Relaxed structures from a DFT study of these cases:
- an O vacancy with added 2 H near the interface of amorphous Al2O3 on amorphous In3GaZn2O8
- an O vacancy near the interface of amorphous Al2O3 on amorphous In3GaZn2O8

They can include metastable forms and reference structures, such as a clean host or a free molecule. Learned potentials proposed many of the starting structures, and made any amorphous part.

A periodic cell (Al52Ga10H2In30O157Zn20, charge +2), relaxed in r2SCAN:
271
Lattice="11 0 0 0 11 0 0 0 26.1985" pbc="T T T"
O 0.368 10.201 0.219
In 8.336 3.515 0.336
O 7.57 9.484 0.271
In 2.543 3.834 0.524
O 5.646 7.163 0.687
Zn 6.863 0.21 0.801
Zn 3.545 0.46 0.756
O 9.274 5.232 0.968
Ga 5.76 5.259 1.062
In 3.549 7.561 1.069
In 9.432 9.246 1.121
O 5.992 3.2 1.188
O 1.392 7.871 1.167
In 0.104 6.199 1.274
O 3.868 5.286 1.382
Zn 0.041 2.555 1.558
O 3.302 9.797 1.733
O 9.188 2.318 1.803
O 3.343 2.142 1.942
Zn 1.365 9.798 1.973
O 1.086 4.102 2.139
O 9.415 7.594 2.448
O 5.91 0.083 2.497
O 0.86 0.926 2.569
Zn 8.518 5.767 2.661
O 8.911 10.59 2.692
In 5.37 2.076 2.804
O 6.583 5.607 2.827
O 3.958 7.396 3.15
Zn 3.929 5.329 3.328
Ga 10.406 0.213 3.55
Ga 2.343 1.639 3.456
O 0.627 6.672 3.531
In 4.35 9.597 3.538
Zn 8.886 2.709 3.647
O 0.308 9.547 3.702
H 5.851 4.278 3.856
O 7.161 1.967 4.048
O 9.513 4.521 3.959
O 5.01 3.799 4.057
In 0.729 4.645 4.106
Ga 10.22 7.843 4.109
O 3.608 0.525 4.247
Zn 2.33 7.303 4.276
O 6.156 8.971 4.294
In 7.341 10.706 4.256
In 6.416 6.945 4.537
O 10.095 1.474 4.844
O 1.811 2.832 4.753
O 2.706 5.432 4.839
O 8.521 7.088 5.039
O 2.973 8.854 5.269
Zn 1.175 9.532 5.503
O 8.818 10.033 5.707
O 7.011 4.71 5.8
In 6.397 2.614 5.889
In 9.048 5.133 5.939
O 10.863 8.021 5.889
O 6.236 0.418 6.011
Zn 4.193 0.47 6.095
Zn 0.544 2.644 6.224
O 0.215 4.808 6.168
O 5.178 6.766 6.214
In 3.078 4.061 6.304
O 4.397 2.425 6.501
In 9.752 0.513 6.825
In 8.89 8.278 6.945
H 7.853 2.634 6.997
O 0.72 10.643 7.002
Zn 0.452 6.513 7.078
In 3.97 8.182 7.103
Zn 5.929 5.363 7.32
O 10.139 2.454 7.488
O 4.266 10.238 7.607
O 1.946 2.892 7.681
O 9.45 6.284 7.681
O 1.831 7.693 7.843
O 7.106 8.616 7.962
In 6.459 10.677 7.995
O 4.173 4.672 8.083
Ga 0.889 9.345 8.289
O 8.422 0.414 8.472
In 3.905 2.471 8.645
O 5.926 1.653 8.841
O 10.146 8.929 8.776
In 7.845 2.64 8.883
O 6.842 4.716 8.929
In 0.319 2.94 9.198
O 4.396 7.949 9.209
Zn 8.637 5.491 9.294
Zn 2.294 7.41 9.818
In 3.961 10.019 9.849
O 3.245 0.979 9.925
O 9.397 3.761 9.856
In 6.554 8.095 9.926
O 1.827 9.509 9.86
O 10.894 1.055 10.043
In 4.835 5.122 10.076
O 6.096 10.156 10.157
In 9.168 0.026 10.4
O 1.808 3.671 10.409
O 8.482 7.111 10.413
Ga 10.142 7.938 10.376
Zn 1.519 0.32 10.646
O 0.528 6.801 10.612
O 4.576 3.158 10.663
Zn 5.87 1.547 10.863
O 7.891 1.634 10.922
O 3.206 6.232 11.059
O 5.996 6.44 11.161
O 9.842 9.416 11.543
Ga 2.978 2.709 11.584
In 1.407 5.249 11.875
In 9.08 2.968 11.999
O 3.729 9.486 11.988
Zn 7.826 6.396 12.182
O 2.041 1.25 12.266
In 4.474 7.421 12.311
O 10.802 3.933 12.452
O 7.854 4.549 12.633
O 5.268 1.19 12.659
O 6.242 8.528 12.665
Zn 5.488 10.302 12.805
O 2.895 4.031 12.859
O 9.972 1.294 13.213
Ga 9.911 8.916 13.343
O 8.681 7.532 13.528
Ga 0.791 1.396 13.577
In 2.443 9.429 13.634
O 0.616 8.329 13.717
O 0.899 5.617 14.034
O 3.383 7.5 14.006
Ga 5.87 2.01 14.173
Al 10.928 4.19 14.179
O 5.645 3.85 14.272
Al 7.469 4.205 14.321
O 7.703 2.384 14.373
Zn 3.811 4.439 14.403
O 1.29 10.915 14.549
In 7.103 8.482 14.594
O 0.873 2.817 14.733
O 6.332 10.439 14.657
O 9.397 9.902 14.836
O 9.396 4.477 15.022
Al 0.732 7.057 14.953
In 9.124 1.05 15.204
O 7.238 5.691 15.373
O 3.05 9.376 15.703
O 5.232 1.559 15.907
O 4.022 5.755 15.908
O 10.188 7.233 15.858
Al 3.619 7.627 15.859
O 5.595 7.676 15.948
Al 8.939 5.958 15.955
O 1.9 6.882 16.226
Al 6.12 0.05 16.279
O 2.977 3.51 16.268
Al 9.748 8.936 16.328
Al 1.797 10.505 16.253
Al 5.733 5.849 16.417
Al 1.191 2.621 16.504
O 8.058 8.447 16.628
O 10.346 2.049 16.696
Al 2.344 5.183 16.688
O 7.799 0.395 16.783
O 2.025 1.121 16.868
Al 4.519 2.857 16.939
O 0.269 9.705 16.938
O 0.609 4.308 17.02
O 5.707 4.173 17.238
Al 9.748 3.577 17.412
O 5.479 9.847 17.396
O 8.862 5.16 17.535
Al 6.514 8.277 17.498
O 8.012 2.881 17.837
O 3.837 7.758 17.858
O 6.59 6.412 17.982
Al 7.241 4.455 18.128
O 2.571 10.251 18.22
Al 7.892 1.221 18.344
O 4.176 2.011 18.431
O 2.518 5.306 18.438
Al 4.072 9.41 18.352
Al 2.511 1.123 18.7
Al 0.815 9.62 18.675
O 1.398 2.577 18.782
Al 2.686 6.967 18.934
Al 1.092 4.377 19.093
O 6.45 0.613 19.192
O 10.167 3.506 19.214
O 1.304 8.002 19.172
O 6.811 8.57 19.253
O 10.132 9.106 19.29
O 9.303 0.89 19.372
Al 10.86 1.86 19.534
O 0.025 5.752 19.511
O 0.771 0.218 19.556
Al 7.198 6.841 19.693
Al 5.032 1.556 19.946
O 7.478 4.75 19.887
Al 10.646 7.454 19.931
Al 9.407 5.057 20.003
O 8.904 6.829 20.047
O 4.518 9.39 20.148
Al 6.366 10.018 20.305
Al 9.455 10.366 20.28
O 3.325 0.893 20.405
O 3.431 6.806 20.522
O 5.856 2.869 20.94
O 1.862 4.313 20.871
O 5.921 6.429 20.875
O 7.953 10.228 21.105
O 0.425 1.928 21.272
Al 6.096 4.679 21.3
Al 4.809 7.8 21.274
Al 0.936 0.215 21.445
O 5.533 0.387 21.419
Al 3.77 10.498 21.503
Al 2.941 5.52 21.611
O 2.055 9.851 21.573
O 9.743 4.708 21.726
O 0.123 7.464 21.651
O 10.396 10.435 21.752
O 6.151 8.798 21.985
Al 1.388 3.111 22.069
O 4.359 4.618 22.21
Al 6.417 1.733 22.25
Al 1.689 8.178 22.398
Al 0.137 5.792 22.54
O 3.628 8.301 22.577
O 8.11 2.176 22.682
Al 7.559 9.527 22.672
O 7.137 4.808 22.822
O 1.915 6.346 22.773
Al 8.694 3.903 22.896
O 2.78 2.422 22.975
O 0.679 4.091 23.283
O 3.942 10.912 23.345
Al 10.464 10.035 23.448
O 0.978 0.456 23.463
Al 4.137 3.426 23.5
O 9 8.899 23.505
O 7.028 0.008 23.652
O 5.575 2.387 23.691
Al 2.62 0.901 23.884
O 0.746 8.84 23.884
O 10.154 5.982 24.009
Al 8.337 1.254 24.229
Al 6.569 5.739 24.244
O 5.027 6.446 24.151
Al 4.15 7.911 24.196
Al 5.374 10.779 24.383
Al 9.323 7.411 24.489
O 9.786 0.329 24.584
O 9.259 3.547 24.553
O 7.608 7.079 24.85
Al 10.948 4.186 24.863
O 5.394 9.078 24.852
Al 0.461 0.783 25.343
O 4.022 3.434 25.284
O 2.838 8.126 25.344
O 2.29 0.843 25.576
Al 5.69 2.627 25.608
O 6.584 4.579 25.594
Al 1.046 8.53 25.64
O 7.447 1.777 25.676
O 0.334 2.531 25.806
Al 6.586 8.184 25.829
O 5.168 0.777 25.855
O 1.065 5.126 25.895
O 10.276 7.872 25.91

A periodic cell (Al52Ga10H2In30O157Zn20, charge +3, net moment 1 μB), relaxed in r2SCAN:
271
Lattice="11 0 0 0 11 0 0 0 26.1985" pbc="T T T"
O 0.352 10.17 0.218
O 7.569 9.504 0.27
In 8.319 3.521 0.35
In 2.559 3.838 0.565
O 5.621 7.175 0.699
Zn 6.87 0.232 0.811
Zn 3.546 0.448 0.761
O 9.247 5.239 0.971
Ga 5.756 5.268 1.08
In 3.523 7.555 1.083
In 9.421 9.225 1.133
O 5.969 3.201 1.191
O 1.365 7.843 1.156
In 0.09 6.162 1.264
O 3.863 5.294 1.399
Zn 0.037 2.522 1.584
O 3.287 9.78 1.73
O 9.18 2.313 1.798
O 3.325 2.132 1.939
Zn 1.354 9.774 1.985
O 1.059 4.103 2.123
O 9.415 7.582 2.449
O 5.898 0.083 2.488
O 0.852 0.906 2.577
Zn 8.515 5.758 2.683
O 8.909 10.582 2.696
In 5.359 2.073 2.814
O 6.576 5.613 2.831
O 3.937 7.397 3.158
Zn 3.949 5.347 3.355
Ga 2.338 1.619 3.465
O 0.625 6.658 3.528
In 4.345 9.584 3.541
Ga 10.4 0.191 3.573
Zn 8.882 2.694 3.653
O 0.308 9.529 3.707
H 5.85 4.263 3.885
O 9.512 4.506 3.961
O 7.154 1.959 4.051
O 5 3.794 4.063
In 0.729 4.637 4.109
Ga 10.222 7.825 4.114
O 3.615 0.517 4.246
Zn 2.317 7.297 4.297
O 6.159 8.964 4.279
In 7.34 10.699 4.263
In 6.429 6.944 4.554
O 1.804 2.823 4.748
O 2.7 5.425 4.847
O 10.093 1.466 4.853
O 8.531 7.074 5.04
O 2.972 8.85 5.279
Zn 1.173 9.522 5.517
O 8.827 10.028 5.711
O 7.012 4.698 5.797
In 6.402 2.597 5.903
In 9.05 5.116 5.947
O 10.87 8.006 5.892
O 6.241 0.404 6.02
Zn 4.199 0.451 6.099
Zn 0.54 2.64 6.231
O 0.214 4.796 6.17
O 5.178 6.755 6.215
In 3.079 4.049 6.306
O 4.396 2.409 6.498
In 9.751 0.506 6.844
H 7.856 2.625 7.006
In 8.901 8.27 6.953
O 0.718 10.635 7.013
Zn 0.455 6.499 7.087
In 3.969 8.167 7.112
Zn 5.934 5.351 7.321
O 10.13 2.455 7.496
O 4.275 10.222 7.612
O 1.945 2.886 7.687
O 9.453 6.273 7.686
O 1.832 7.68 7.856
O 7.113 8.606 7.962
In 6.468 10.667 8.007
O 4.177 4.66 8.079
Ga 0.891 9.334 8.298
O 8.426 0.411 8.495
In 3.911 2.457 8.64
O 5.933 1.647 8.846
O 10.151 8.912 8.781
In 7.851 2.64 8.897
O 6.847 4.709 8.932
In 0.315 2.939 9.199
O 4.404 7.927 9.214
Zn 8.637 5.49 9.301
Zn 2.283 7.402 9.834
In 3.965 10.007 9.845
O 3.249 0.969 9.918
O 9.4 3.765 9.883
In 6.557 8.078 9.924
O 1.832 9.501 9.868
O 10.894 1.055 10.052
In 4.819 5.129 10.068
O 6.1 10.14 10.169
In 9.166 0.041 10.434
O 1.772 3.683 10.435
O 8.481 7.104 10.429
Ga 10.137 7.938 10.387
Zn 1.524 0.32 10.638
O 0.523 6.807 10.649
O 4.563 3.161 10.658
Zn 5.865 1.557 10.861
O 7.889 1.654 10.945
O 3.199 6.227 11.072
O 6 6.42 11.168
Ga 2.966 2.721 11.576
O 9.839 9.415 11.557
In 1.391 5.255 11.91
In 9.086 2.992 12.019
O 3.746 9.475 11.983
Zn 7.824 6.406 12.201
O 2.047 1.254 12.259
In 4.483 7.409 12.312
O 10.77 3.991 12.537
O 5.279 1.178 12.654
O 7.901 4.578 12.728
O 6.258 8.51 12.671
Zn 5.51 10.289 12.773
O 2.884 4.031 12.862
O 9.981 1.308 13.213
Ga 9.927 8.903 13.35
Ga 0.803 1.405 13.57
O 8.7 7.518 13.563
In 2.45 9.424 13.613
O 0.627 8.314 13.735
O 3.388 7.503 14.006
O 0.947 5.602 14.123
Ga 5.881 1.979 14.169
O 5.625 3.825 14.29
Al 10.949 4.193 14.266
O 7.71 2.388 14.403
Al 7.414 4.187 14.364
Zn 3.797 4.43 14.403
O 1.286 10.905 14.521
In 7.125 8.503 14.591
O 6.348 10.453 14.648
O 0.894 2.799 14.758
O 9.397 9.9 14.836
Al 0.756 7.068 14.993
In 9.155 1.053 15.203
O 9.485 4.423 15.272
O 7.266 5.654 15.431
O 3.074 9.392 15.691
Al 3.641 7.645 15.847
O 5.252 1.557 15.911
O 4.032 5.767 15.899
O 10.216 7.244 15.902
O 5.618 7.679 15.94
Al 8.944 5.998 16.038
Al 1.809 10.513 16.209
Al 6.144 0.055 16.274
O 2.996 3.518 16.263
O 1.927 6.917 16.271
Al 9.759 8.951 16.331
Al 5.732 5.861 16.43
Al 1.223 2.61 16.53
O 8.08 8.416 16.637
O 10.377 2.031 16.721
Al 2.369 5.194 16.672
O 7.825 0.391 16.777
O 2.079 1.111 16.839
Al 4.54 2.867 16.919
O 0.29 9.723 16.919
O 0.647 4.325 17.024
Al 9.752 3.628 17.28
O 5.703 4.192 17.253
O 5.508 9.858 17.398
Al 6.525 8.282 17.498
O 8.884 5.226 17.646
O 8.022 2.918 17.776
O 3.872 7.78 17.847
O 6.582 6.429 17.998
Al 7.24 4.474 18.13
O 2.591 10.259 18.239
Al 7.91 1.26 18.312
Al 4.094 9.428 18.345
O 4.196 2.029 18.413
O 2.531 5.311 18.432
Al 0.834 9.643 18.645
Al 2.547 1.132 18.668
O 1.413 2.563 18.724
Al 2.693 6.986 18.878
Al 1.081 4.364 19.027
O 10.193 3.521 19.142
O 1.297 8.009 19.14
O 6.47 0.654 19.177
O 10.127 9.115 19.243
O 6.823 8.587 19.259
O 9.299 0.906 19.36
O 0.762 0.216 19.54
Al 10.859 1.868 19.471
O 0.051 5.757 19.537
Al 7.199 6.856 19.7
Al 10.637 7.458 19.812
Al 5.053 1.604 19.924
O 7.467 4.77 19.891
Al 9.399 5.04 19.923
O 8.923 6.84 20.05
O 4.528 9.423 20.15
Al 6.377 10.055 20.281
Al 9.454 10.377 20.25
O 3.331 0.949 20.388
O 3.437 6.836 20.474
O 1.854 4.272 20.821
O 5.845 2.91 20.945
O 5.925 6.458 20.894
O 7.959 10.235 21.096
O 0.41 1.929 21.235
Al 6.097 4.708 21.306
Al 4.8 7.824 21.276
Al 0.935 0.224 21.413
O 5.546 0.429 21.397
Al 2.924 5.505 21.48
Al 3.806 10.582 21.466
O 0.129 7.495 21.608
O 2.1 9.886 21.561
O 9.718 4.657 21.664
O 10.425 10.378 21.713
Al 1.383 3.095 22.04
O 6.116 8.835 22.008
O 4.303 4.65 22.201
Al 6.407 1.771 22.256
Al 1.741 8.289 22.423
Al 0.009 5.694 22.516
O 1.742 6.385 22.542
O 3.595 8.215 22.61
O 8.098 2.197 22.688
Al 7.54 9.555 22.668
O 7.125 4.827 22.835
Al 8.683 3.925 22.909
O 2.762 2.427 22.98
O 0.668 4.094 23.266
O 3.952 10.914 23.314
O 0.969 0.455 23.432
Al 10.451 10.054 23.43
Al 4.112 3.452 23.504
O 8.99 8.918 23.476
O 7.017 0.026 23.652
O 5.557 2.424 23.687
Al 2.615 0.887 23.867
O 9.999 6.018 23.884
O 0.74 8.849 23.863
Al 8.337 1.275 24.234
O 4.993 6.411 24.177
Al 4.156 7.895 24.231
Al 6.556 5.751 24.266
Al 5.367 10.782 24.384
Al 9.265 7.437 24.478
O 9.783 0.33 24.57
O 9.286 3.512 24.552
Al 0 4.01 24.889
O 7.561 7.118 24.857
O 5.367 9.085 24.871
O 3.999 3.441 25.288
O 2.802 8.081 25.33
Al 0.47 0.721 25.35
O 2.295 0.76 25.553
Al 5.671 2.634 25.612
O 6.587 4.589 25.609
Al 1.019 8.51 25.639
O 7.436 1.79 25.675
O 5.157 0.788 25.844
O 0.357 2.455 25.82
O 1.039 5.074 25.86
O 10.258 7.859 25.878
Al 6.564 8.209 25.863

A periodic cell (Al52Ga10H2In30O157Zn20, charge +4), relaxed in r2SCAN:
271
Lattice="11 0 0 0 11 0 0 0 26.1985" pbc="T T T"
O 0.396 10.145 0.196
In 8.36 3.526 0.333
O 7.519 9.41 0.308
In 2.513 3.735 0.48
O 5.641 7.105 0.724
Zn 6.85 0.157 0.801
Zn 3.601 0.424 0.789
Ga 5.76 5.21 1.043
O 9.304 5.206 1.112
In 3.548 7.466 1.096
In 9.392 9.137 1.112
O 6.004 3.19 1.174
O 1.397 7.811 1.215
O 3.856 5.184 1.387
In 0.165 6.101 1.358
Zn 0 2.601 1.543
O 3.335 9.721 1.728
O 9.16 2.321 1.841
Zn 1.396 9.801 1.884
O 3.423 2.049 2.115
O 1.145 4.031 2.239
O 0.831 0.934 2.448
O 5.836 0.103 2.527
O 9.398 7.607 2.624
O 8.86 10.538 2.594
In 5.473 2.136 2.813
O 6.595 5.521 2.822
Zn 8.528 5.797 2.791
O 4.054 7.248 3.213
Zn 3.828 5.055 3.293
Ga 10.366 0.214 3.355
Ga 2.248 1.591 3.476
O 0.696 6.566 3.585
In 4.282 9.553 3.557
Zn 8.848 2.71 3.681
O 0.386 9.593 3.652
H 5.955 4.354 3.755
O 7.161 1.932 4.148
O 9.473 4.497 4.088
Ga 10.482 7.926 4.059
O 5.189 3.836 4.157
In 0.653 4.483 4.245
In 7.295 10.674 4.17
Zn 2.414 7.124 4.348
O 6.084 8.975 4.277
O 3.006 0.144 4.436
In 6.105 6.95 4.377
O 9.992 1.358 4.709
O 2.681 5.237 4.818
O 1.66 2.638 4.87
O 8.025 6.815 5.269
O 3.044 8.637 5.34
Zn 1.518 9.802 5.267
O 8.618 9.981 5.689
O 6.036 0.304 5.882
O 10.681 8.048 5.872
In 6.169 2.438 5.956
In 9.012 5.129 6.046
Zn 4.041 0.372 6.094
O 0.22 4.833 6.312
O 5.186 6.6 6.27
O 4.118 2.342 6.353
Zn 1.247 1.659 6.504
In 2.927 4.11 6.466
In 9.649 0.509 6.59
O 7.468 3.872 6.729
H 10.616 3.267 6.771
In 8.671 8.21 6.85
O 0.758 10.744 6.827
Zn 0.371 6.614 7.089
In 4.039 8.102 7.2
O 10.419 2.441 7.279
Zn 6.002 5.297 7.414
O 4.208 10.202 7.622
O 9.418 6.374 7.734
O 1.993 2.811 7.839
O 1.803 7.75 7.826
In 6.436 10.728 7.907
O 4.207 4.614 8.118
O 8.408 0.673 8.24
O 6.014 1.884 8.228
O 7.113 8.74 8.151
Ga 0.874 9.406 8.184
In 3.992 2.473 8.653
In 7.773 2.858 8.815
O 10.123 9.133 8.751
O 6.811 4.861 9.129
In 0.361 3.05 9.266
O 4.457 8.03 9.31
Zn 8.646 5.617 9.369
O 9.435 3.83 9.688
Zn 2.247 7.482 9.824
O 1.799 9.594 9.77
O 3.274 1.035 9.949
O 10.934 1.104 9.866
In 3.928 10.066 9.851
In 9.214 0.049 10.121
O 6.04 10.515 10.078
In 4.875 5.108 10.203
In 6.574 8.306 10.184
Ga 10.159 8.05 10.339
O 1.943 3.694 10.402
O 8.492 7.233 10.448
Zn 1.499 0.364 10.628
O 4.751 3.067 10.632
O 0.502 6.851 10.555
O 7.915 1.67 10.756
Zn 5.971 1.43 10.967
O 3.207 6.282 11.014
O 5.998 6.476 11.284
O 9.847 9.545 11.475
Ga 3.101 2.652 11.587
In 1.467 5.248 11.833
In 9.059 2.907 12.009
O 3.658 9.54 11.984
O 2.017 1.268 12.237
Zn 7.867 6.367 12.168
O 10.807 3.918 12.324
In 4.455 7.487 12.298
O 6.243 8.745 12.439
O 7.841 4.515 12.544
O 5.143 1.28 12.712
O 3.015 4.051 12.789
Zn 5.327 10.389 12.898
O 9.969 1.32 13.2
Ga 9.879 9.004 13.274
O 8.625 7.625 13.439
Ga 0.787 1.417 13.565
In 2.385 9.453 13.643
O 0.569 8.358 13.656
O 0.88 5.645 13.912
O 3.378 7.537 13.984
Al 10.912 4.212 14.061
Ga 5.836 2.082 14.202
O 7.69 2.393 14.296
O 5.659 3.913 14.264
Al 7.482 4.236 14.263
Zn 3.809 4.474 14.405
In 7.081 8.519 14.536
O 1.262 10.954 14.562
O 0.888 2.88 14.665
O 6.249 10.427 14.654
O 9.375 9.94 14.795
O 9.378 4.526 14.872
Al 0.705 7.065 14.878
In 9.097 1.073 15.194
O 7.245 5.731 15.311
O 3.014 9.39 15.69
O 10.161 7.245 15.781
O 5.219 1.584 15.911
O 4.02 5.782 15.903
Al 8.944 5.947 15.901
Al 3.601 7.643 15.852
O 5.592 7.702 15.9
O 2.976 3.532 16.238
O 1.87 6.869 16.154
Al 6.087 0.061 16.283
Al 9.735 8.951 16.28
Al 1.781 10.53 16.272
Al 1.179 2.647 16.435
Al 5.746 5.868 16.379
O 10.338 2.081 16.627
O 8.044 8.495 16.583
Al 2.331 5.197 16.684
O 7.77 0.414 16.761
O 2.001 1.159 16.868
Al 4.51 2.885 16.946
O 0.244 9.714 16.93
O 0.61 4.298 17.029
O 5.719 4.189 17.206
O 5.459 9.853 17.393
Al 9.755 3.556 17.45
O 8.862 5.128 17.46
Al 6.521 8.296 17.474
O 8.015 2.867 17.846
O 3.81 7.771 17.834
O 6.606 6.431 17.943
Al 7.25 4.45 18.102
O 2.555 10.269 18.201
Al 7.888 1.208 18.347
O 4.172 2.033 18.433
O 2.514 5.314 18.43
Al 4.055 9.417 18.357
Al 2.506 1.143 18.702
Al 0.794 9.618 18.671
O 1.391 2.574 18.843
Al 2.688 6.971 18.938
Al 1.105 4.372 19.105
O 6.446 0.601 19.195
O 10.152 3.494 19.24
O 1.301 8 19.161
O 6.813 8.575 19.237
O 10.131 9.099 19.308
O 9.304 0.881 19.376
O 0.023 5.737 19.521
O 0.761 0.203 19.582
Al 10.861 1.856 19.581
Al 7.201 6.843 19.67
Al 5.034 1.554 19.942
O 7.483 4.753 19.862
Al 10.648 7.446 19.932
Al 9.407 5.05 20.034
O 8.905 6.82 20.049
O 4.515 9.386 20.152
Al 6.372 10.011 20.306
Al 9.466 10.363 20.299
O 3.335 0.887 20.399
O 3.434 6.803 20.521
O 5.872 2.864 20.935
O 1.872 4.31 20.883
O 5.926 6.425 20.859
O 7.958 10.219 21.116
O 0.428 1.906 21.32
Al 6.107 4.676 21.281
Al 4.813 7.795 21.27
O 5.54 0.383 21.433
Al 0.942 0.193 21.456
Al 3.78 10.504 21.51
Al 2.957 5.514 21.614
O 0.14 7.445 21.65
O 2.07 9.845 21.603
O 9.745 4.697 21.755
O 10.402 10.425 21.785
O 6.156 8.783 21.988
Al 1.411 3.098 22.078
Al 6.424 1.735 22.243
O 4.373 4.611 22.216
Al 1.7 8.16 22.405
Al 0.164 5.779 22.533
O 3.637 8.267 22.593
O 8.119 2.139 22.723
Al 7.576 9.491 22.671
O 7.145 4.781 22.81
O 1.935 6.333 22.784
Al 8.698 3.867 22.909
O 2.793 2.4 22.993
O 0.708 4.085 23.29
O 3.946 10.895 23.366
O 0.995 0.42 23.537
Al 4.152 3.411 23.5
O 9.012 8.871 23.525
Al 10.483 10.014 23.479
O 5.591 2.373 23.695
O 7.036 10.941 23.689
Al 2.638 0.891 23.927
O 0.745 8.789 23.903
O 10.226 5.981 24.037
Al 8.319 1.174 24.247
Al 6.585 5.702 24.233
O 5.041 6.408 24.207
Al 4.13 7.854 24.209
Al 5.376 10.72 24.388
Al 9.339 7.383 24.495
O 9.79 0.3 24.625
O 9.269 3.603 24.58
Al 10.952 4.237 24.845
O 7.623 7.035 24.86
O 5.361 9.028 24.877
O 4.041 3.396 25.295
Al 0.476 0.766 25.363
O 2.827 8.04 25.377
O 2.325 0.885 25.641
Al 5.719 2.591 25.589
O 6.609 4.547 25.59
Al 1.045 8.457 25.649
O 7.468 1.759 25.694
O 0.354 2.538 25.817
Al 6.554 8.116 25.821
O 5.194 0.738 25.863
O 1.079 5.095 25.943
O 10.272 7.808 25.953
